Relaxed structures: CdCl2 on WTeSe

In the stack, the two sheets are strained by up to about 3% to share a cell.

The stack (Cd3Cl6Se4Te4W4), relaxed in r2SCAN+rVV10:
21
Lattice="6.7365 0 0 -3.3683 5.834 0 0 0 23.775" pbc="T T F"
Te -0.001 1.945 6.978
Te 3.368 1.945 6.978
Te -1.684 4.863 6.978
Te 1.684 4.86 6.977
W 3.371 0.002 8.857
W 6.735 0.001 8.857
W 1.684 2.913 8.859
W 5.051 2.918 8.858
Se -0.005 1.944 10.492
Se 3.37 1.945 10.497
Se -1.682 4.868 10.484
Se 1.685 4.855 10.488
Cl 4.8 0.178 13.908
Cl 1.438 2.117 13.903
Cl -1.938 4.05 13.917
Cd 0.309 0.171 15.321
Cd 3.677 2.114 15.32
Cd 0.31 4.058 15.321
Cl 2.555 0.169 16.743
Cl -0.81 2.114 16.745
Cl 2.555 4.06 16.744
